Relaxed structures: Na(110) on Ta-ended TaN(0001) (tungsten carbide structure)

The metal film is strained to fit the substrate, and the learned potential PET-MAD placed it. DFT then relaxed the substrate's upper half and the film's two nearest planes, with the rest of the film rigid.

The strained film alone (28 Na atoms), relaxed in r2SCAN+rVV10:
28
Lattice="-2.9298 -5.0746 0 11.7193 -10.1492 0 0 0 29.8398" pbc="T T F"
Na 10.179 -12.697 15.383
Na 6.481 -10.57 15.387
Na 9.799 -9.093 15.369
Na 2.656 -8.363 15.352
Na 6.008 -6.914 15.358
Na -1.145 -6.159 15.36
Na 2.181 -4.708 15.38
Na 4.54 -9.447 18.331
Na 7.894 -7.999 18.338
Na 0.752 -7.263 18.33
Na 4.108 -5.816 18.331
Na 8.314 -11.624 18.374
Na 11.647 -10.166 18.362
Na 0.331 -3.634 18.365
Na 10.174 -12.699 21.38
Na 6.407 -10.524 21.38
Na 9.756 -9.074 21.38
Na 2.64 -8.349 21.38
Na 5.989 -6.899 21.38
Na -1.127 -6.174 21.38
Na 2.222 -4.724 21.38
Na 8.291 -11.611 24.356
Na 11.639 -10.162 24.356
Na 4.524 -9.437 24.356
Na 7.872 -7.987 24.356
Na 0.757 -7.262 24.356
Na 4.105 -5.812 24.356
Na 0.338 -3.637 24.356

The substrate's slab alone (36 N and 36 Ta atoms), relaxed in r2SCAN+rVV10:
72
Lattice="-2.9298 -5.0746 0 11.7193 -10.1492 0 0 0 29.8398" pbc="T T F"
N 5.861 -11.84 5.5
N 8.79 -11.84 5.5
N 4.396 -9.303 5.5
N 7.326 -9.303 5.5
N 10.255 -9.303 5.5
N 0.001 -6.766 5.5
N 2.931 -6.766 5.5
N 5.861 -6.766 5.5
N -1.464 -4.228 5.5
N 1.466 -4.228 5.5
N 4.396 -4.228 5.5
N 0.001 -1.691 5.5
Ta 7.325 -12.687 6.539
Ta 5.86 -10.149 6.539
Ta 8.79 -10.149 6.539
Ta 1.465 -7.612 6.539
Ta 4.395 -7.612 6.539
Ta 7.325 -7.612 6.539
Ta 0 -5.075 6.539
Ta 2.93 -5.075 6.539
Ta 5.86 -5.075 6.539
Ta -1.465 -2.537 6.539
Ta 1.465 -2.537 6.539
Ta 0 0 6.539
N 5.86 -11.841 8.089
N 8.79 -11.841 8.089
N 4.395 -9.303 8.089
N 7.325 -9.303 8.089
N 10.254 -9.303 8.089
N 0 -6.766 8.089
N 2.93 -6.766 8.089
N 5.86 -6.766 8.089
N -1.465 -4.229 8.089
N 1.465 -4.229 8.089
N 4.395 -4.229 8.089
N 0 -1.692 8.089
Ta 7.324 -12.687 9.496
Ta 5.859 -10.15 9.496
Ta 8.789 -10.15 9.496
Ta 1.464 -7.612 9.496
Ta 4.394 -7.612 9.496
Ta 7.324 -7.612 9.496
Ta -0.001 -5.075 9.496
Ta 2.929 -5.075 9.496
Ta 5.859 -5.075 9.496
Ta -1.465 -2.538 9.496
Ta 1.464 -2.538 9.496
Ta -0.001 -0.001 9.496
N 5.859 -11.841 10.913
N 8.789 -11.841 10.913
N 4.394 -9.304 10.913
N 7.324 -9.304 10.913
N 10.254 -9.304 10.913
N 0 -6.766 10.913
N 2.929 -6.766 10.913
N 5.859 -6.766 10.913
N -1.465 -4.229 10.913
N 1.464 -4.229 10.913
N 4.394 -4.229 10.913
N 0 -1.692 10.913
Ta 7.321 -12.69 12.368
Ta 5.856 -10.152 12.368
Ta 8.786 -10.152 12.368
Ta 1.461 -7.615 12.368
Ta 4.391 -7.615 12.368
Ta 7.321 -7.615 12.368
Ta -0.003 -5.078 12.368
Ta 2.926 -5.078 12.368
Ta 5.856 -5.078 12.368
Ta -1.468 -2.54 12.368
Ta 1.462 -2.54 12.368
Ta -0.003 -0.003 12.368

The strained film alone (28 Na atoms), relaxed in r2SCAN+rVV10:
28
Lattice="-2.9298 -5.0746 0 11.7193 -10.1492 0 0 0 29.8398" pbc="T T F"
Na 10.145 -12.699 14.755
Na 6.378 -10.524 14.755
Na 9.726 -9.075 14.755
Na 2.611 -8.35 14.755
Na 5.959 -6.9 14.755
Na -1.156 -6.175 14.755
Na 2.192 -4.725 14.755
Na 8.26 -11.61 17.679
Na 11.608 -10.16 17.679
Na 4.493 -9.435 17.679
Na 7.841 -7.985 17.679
Na 0.726 -7.26 17.679
Na 4.074 -5.811 17.679
Na 0.307 -3.636 17.679
Na 10.145 -12.698 20.656
Na 6.378 -10.523 20.656
Na 9.726 -9.073 20.656
Na 2.611 -8.348 20.656
Na 5.959 -6.898 20.656
Na -1.156 -6.173 20.656
Na 2.192 -4.724 20.656
Na 8.261 -11.61 23.632
Na 11.609 -10.16 23.632
Na 4.494 -9.436 23.632
Na 7.842 -7.986 23.632
Na 0.727 -7.261 23.632
Na 4.075 -5.811 23.632
Na 0.309 -3.636 23.632
